Relaxed structures from a DFT study of HCl adsorbed on bare α-quartz SiO2(0001), closed by siloxane bridges

They can include metastable forms and reference structures, such as a clean host or a free molecule. Learned potentials proposed many of the starting structures, and made any amorphous part.

A slab (ClH15O77Si35), relaxed in r2SCAN+rVV10 with the first 56 atoms held:
128
Lattice="12.8783 0 0 -6.4392 11.153 0 0 0 25" pbc="T T F"
O 4.898 0.035 5
H 0.004 0.703 5.009
O 0.299 1.628 5
H 8.283 2.296 5.009
O 8.578 3.221 5
H 3.683 3.89 5.009
O 3.978 4.815 5
H -0.916 5.483 5.009
O -0.621 6.408 5
H 7.363 7.076 5.009
O 7.658 8.001 5
H 2.764 8.669 5.009
O 3.058 9.595 5
H -1.836 10.263 5.009
H 6.634 0.006 5.192
H 2.035 1.599 5.192
H 10.314 3.192 5.192
H 5.714 4.786 5.192
H 1.115 6.379 5.192
H -3.485 7.972 5.192
H 4.794 9.565 5.192
O 7.541 0.274 5.441
O 2.942 1.867 5.441
O -1.658 3.46 5.441
O 6.621 5.053 5.441
O 2.022 6.647 5.441
O -2.578 8.24 5.441
O 5.701 9.833 5.441
Si 4.106 0.968 6.098
Si -0.493 2.562 6.098
Si 7.786 4.155 6.098
Si 3.187 5.748 6.098
Si -1.413 7.341 6.098
Si 6.866 8.935 6.098
Si 2.267 10.528 6.098
O 9.677 0.513 6.697
O 5.077 2.107 6.697
O 0.478 3.7 6.697
O 8.757 5.293 6.697
O 4.157 6.887 6.697
O -0.442 8.48 6.697
O -5.042 10.073 6.697
O -0.869 1.538 7.291
O 7.41 3.131 7.291
O 2.81 4.724 7.291
O -1.789 6.317 7.291
O 6.49 7.911 7.291
O 1.891 9.504 7.291
O -2.709 11.097 7.291
Si 10.744 0.739 7.89
Si 6.144 2.333 7.89
Si 1.545 3.926 7.89
Si -3.054 5.519 7.89
Si 5.224 7.113 7.89
Si 0.625 8.706 7.89
Si -3.974 10.299 7.89
O 6.543 0.88 8.458
O 1.945 2.473 8.456
O 10.223 4.066 8.456
O 5.624 5.66 8.455
O 1.026 7.253 8.455
O -3.575 8.847 8.457
O 4.706 10.441 8.458
O 10.149 1.573 9.132
O 5.554 3.168 9.134
O 0.956 4.761 9.135
O -3.644 6.354 9.134
O 4.636 7.948 9.135
O 0.034 9.541 9.134
O -4.565 11.134 9.134
Si 1.862 1.481 9.716
Si 10.136 3.073 9.717
Si 5.543 4.669 9.717
Si 0.943 6.262 9.718
Si -3.657 7.854 9.719
Si 4.624 9.448 9.72
Si 0.022 11.041 9.719
O 7.704 0.242 10.69
O 0.551 1.589 10.668
O 3.105 1.838 10.688
O 8.825 3.18 10.666
O -1.497 3.421 10.687
O 4.229 4.772 10.666
O 6.785 5.026 10.688
O -0.37 6.37 10.665
O 2.186 6.618 10.689
O 7.909 7.96 10.668
O -2.414 8.21 10.689
O 3.312 9.553 10.67
O 5.867 9.806 10.69
O -1.291 11.146 10.669
Si 7.831 0.318 12.305
Si 0.505 1.433 12.291
Si 3.237 1.912 12.301
Si 8.784 3.028 12.292
Si -1.371 3.506 12.301
Si 4.188 4.622 12.29
Si 6.911 5.101 12.304
Si -0.412 6.215 12.291
Si 2.311 6.694 12.304
Si 7.867 7.807 12.294
Si -2.288 8.283 12.305
Si 3.269 9.4 12.296
Si 5.993 9.879 12.306
Si -1.332 10.991 12.294
O 8.862 1.477 12.706
O 4.261 3.071 12.71
O -0.329 4.659 12.691
O 7.943 6.256 12.707
O 3.345 7.847 12.707
O -1.256 9.44 12.708
O -5.852 11.037 12.707
O 2.834 5.27 12.847
O 3.758 0.495 12.853
O 6.376 0.598 12.934
O -0.836 2.094 12.858
O 1.778 2.201 12.932
O 7.436 3.683 12.852
O 10.055 3.788 12.93
O 5.456 5.383 12.931
O -1.762 6.864 12.851
O 0.857 6.973 12.932
O 6.521 8.463 12.855
O -3.741 8.565 12.934
O 1.922 10.055 12.855
O 4.54 10.159 12.935
H 1.43 3.763 14.51
Cl 1.204 4.141 15.716

A slab (ClH15O77Si35), relaxed in r2SCAN+rVV10 with the first 56 atoms held:
128
Lattice="12.8783 0 0 -6.4392 11.153 0 0 0 25" pbc="T T F"
O 4.898 0.035 5
H 0.004 0.703 5.009
O 0.299 1.628 5
H 8.283 2.296 5.009
O 8.578 3.221 5
H 3.683 3.89 5.009
O 3.978 4.815 5
H -0.916 5.483 5.009
O -0.621 6.408 5
H 7.363 7.076 5.009
O 7.658 8.001 5
H 2.764 8.669 5.009
O 3.058 9.595 5
H -1.836 10.263 5.009
H 6.634 0.006 5.192
H 2.035 1.599 5.192
H 10.314 3.192 5.192
H 5.714 4.786 5.192
H 1.115 6.379 5.192
H -3.485 7.972 5.192
H 4.794 9.565 5.192
O 7.541 0.274 5.441
O 2.942 1.867 5.441
O -1.658 3.46 5.441
O 6.621 5.053 5.441
O 2.022 6.647 5.441
O -2.578 8.24 5.441
O 5.701 9.833 5.441
Si 4.106 0.968 6.098
Si -0.493 2.562 6.098
Si 7.786 4.155 6.098
Si 3.187 5.748 6.098
Si -1.413 7.341 6.098
Si 6.866 8.935 6.098
Si 2.267 10.528 6.098
O 9.677 0.513 6.697
O 5.077 2.107 6.697
O 0.478 3.7 6.697
O 8.757 5.293 6.697
O 4.157 6.887 6.697
O -0.442 8.48 6.697
O -5.042 10.073 6.697
O -0.869 1.538 7.291
O 7.41 3.131 7.291
O 2.81 4.724 7.291
O -1.789 6.317 7.291
O 6.49 7.911 7.291
O 1.891 9.504 7.291
O -2.709 11.097 7.291
Si 10.744 0.739 7.89
Si 6.144 2.333 7.89
Si 1.545 3.926 7.89
Si -3.054 5.519 7.89
Si 5.224 7.113 7.89
Si 0.625 8.706 7.89
Si -3.974 10.299 7.89
O 6.545 0.881 8.459
O 1.944 2.474 8.458
O 10.225 4.066 8.456
O 5.623 5.66 8.457
O 1.025 7.253 8.456
O -3.573 8.847 8.455
O 4.705 10.441 8.458
O 10.153 1.574 9.134
O 5.549 3.167 9.132
O 0.955 4.761 9.134
O -3.643 6.354 9.134
O 4.634 7.948 9.133
O 0.037 9.542 9.134
O -4.565 11.134 9.133
Si 1.861 1.481 9.72
Si 10.141 3.074 9.716
Si 5.537 4.667 9.717
Si 0.943 6.261 9.717
Si -3.656 7.855 9.718
Si 4.622 9.448 9.72
Si 0.024 11.042 9.72
O 7.707 0.245 10.69
O 0.549 1.585 10.669
O 3.105 1.834 10.69
O 8.83 3.182 10.668
O -1.494 3.43 10.688
O 4.225 4.774 10.667
O 6.782 5.016 10.687
O -0.37 6.365 10.666
O 2.185 6.618 10.689
O 7.909 7.963 10.665
O -2.413 8.211 10.689
O 3.309 9.553 10.669
O 5.865 9.803 10.69
O -1.288 11.146 10.67
Si 7.833 0.319 12.306
Si 0.508 1.431 12.294
Si 3.232 1.911 12.306
Si 8.784 3.027 12.291
Si -1.363 3.504 12.301
Si 4.184 4.621 12.293
Si 6.908 5.098 12.301
Si -0.411 6.215 12.29
Si 2.311 6.694 12.304
Si 7.867 7.808 12.291
Si -2.289 8.287 12.304
Si 3.268 9.4 12.294
Si 5.992 9.876 12.305
Si -1.33 10.993 12.296
O 8.866 1.478 12.706
O 4.262 3.07 12.706
O -0.338 4.664 12.71
O 7.95 6.251 12.691
O 3.343 7.849 12.708
O -1.254 9.44 12.708
O -5.855 11.033 12.708
O -1.765 6.863 12.847
O 3.762 0.495 12.856
O 6.379 0.6 12.935
O -0.841 2.088 12.853
O 1.777 2.191 12.934
O 7.443 3.686 12.857
O 10.057 3.795 12.931
O 2.837 5.276 12.853
O 5.456 5.381 12.93
O 0.856 6.975 12.931
O 6.518 8.457 12.852
O -3.742 8.565 12.933
O 1.922 10.057 12.856
O 4.538 10.158 12.935
H 9.708 5.391 14.502
Cl 9.493 5.745 15.717

A slab (ClH15O77Si35), relaxed in r2SCAN+rVV10 with the first 56 atoms held:
128
Lattice="12.8783 0 0 -6.4392 11.153 0 0 0 25" pbc="T T F"
O 4.898 0.035 5
H 0.004 0.703 5.009
O 0.299 1.628 5
H 8.283 2.296 5.009
O 8.578 3.221 5
H 3.683 3.89 5.009
O 3.978 4.815 5
H -0.916 5.483 5.009
O -0.621 6.408 5
H 7.363 7.076 5.009
O 7.658 8.001 5
H 2.764 8.669 5.009
O 3.058 9.595 5
H -1.836 10.263 5.009
H 6.634 0.006 5.192
H 2.035 1.599 5.192
H 10.314 3.192 5.192
H 5.714 4.786 5.192
H 1.115 6.379 5.192
H -3.485 7.972 5.192
H 4.794 9.565 5.192
O 7.541 0.274 5.441
O 2.942 1.867 5.441
O -1.658 3.46 5.441
O 6.621 5.053 5.441
O 2.022 6.647 5.441
O -2.578 8.24 5.441
O 5.701 9.833 5.441
Si 4.106 0.968 6.098
Si -0.493 2.562 6.098
Si 7.786 4.155 6.098
Si 3.187 5.748 6.098
Si -1.413 7.341 6.098
Si 6.866 8.935 6.098
Si 2.267 10.528 6.098
O 9.677 0.513 6.697
O 5.077 2.107 6.697
O 0.478 3.7 6.697
O 8.757 5.293 6.697
O 4.157 6.887 6.697
O -0.442 8.48 6.697
O -5.042 10.073 6.697
O -0.869 1.538 7.291
O 7.41 3.131 7.291
O 2.81 4.724 7.291
O -1.789 6.317 7.291
O 6.49 7.911 7.291
O 1.891 9.504 7.291
O -2.709 11.097 7.291
Si 10.744 0.739 7.89
Si 6.144 2.333 7.89
Si 1.545 3.926 7.89
Si -3.054 5.519 7.89
Si 5.224 7.113 7.89
Si 0.625 8.706 7.89
Si -3.974 10.299 7.89
O 6.543 0.881 8.458
O 1.945 2.473 8.456
O 10.223 4.066 8.456
O 5.624 5.66 8.455
O 1.027 7.253 8.456
O -3.575 8.847 8.457
O 4.706 10.44 8.458
O 10.149 1.573 9.132
O 5.554 3.168 9.134
O 0.956 4.761 9.135
O -3.644 6.354 9.134
O 4.636 7.948 9.135
O 0.034 9.541 9.134
O -4.565 11.134 9.134
Si 1.862 1.481 9.717
Si 10.136 3.073 9.717
Si 5.542 4.669 9.717
Si 0.943 6.262 9.718
Si -3.657 7.854 9.719
Si 4.623 9.448 9.72
Si 0.022 11.041 9.719
O 7.704 0.241 10.69
O 0.551 1.589 10.668
O 3.105 1.837 10.688
O 8.824 3.18 10.666
O -1.497 3.422 10.687
O 4.229 4.772 10.666
O 6.784 5.026 10.689
O -0.37 6.37 10.665
O 2.186 6.617 10.689
O 7.909 7.959 10.669
O -2.414 8.21 10.689
O 3.312 9.552 10.67
O 5.867 9.805 10.69
O -1.291 11.145 10.669
Si 7.831 0.318 12.306
Si 0.505 1.433 12.291
Si 3.236 1.911 12.301
Si 8.783 3.028 12.292
Si -1.371 3.505 12.301
Si 4.188 4.621 12.29
Si 6.91 5.1 12.304
Si -0.413 6.214 12.29
Si 2.31 6.693 12.305
Si 7.867 7.807 12.294
Si -2.288 8.283 12.305
Si 3.269 9.399 12.296
Si 5.993 9.879 12.306
Si -1.332 10.99 12.294
O 8.862 1.476 12.706
O 4.261 3.07 12.71
O -0.329 4.658 12.691
O 7.942 6.255 12.708
O 3.345 7.846 12.708
O -1.256 9.439 12.708
O -5.852 11.037 12.707
O 2.834 5.269 12.848
O 3.758 0.495 12.853
O 6.376 0.597 12.934
O -0.836 2.093 12.858
O 1.778 2.201 12.931
O 7.436 3.682 12.853
O 10.055 3.788 12.93
O 5.455 5.382 12.932
O -1.762 6.864 12.851
O 0.857 6.971 12.933
O 6.521 8.463 12.855
O -3.741 8.565 12.934
O 1.922 10.055 12.855
O 4.539 10.159 12.935
H 1.414 3.812 14.506
Cl 1.164 4.136 15.722
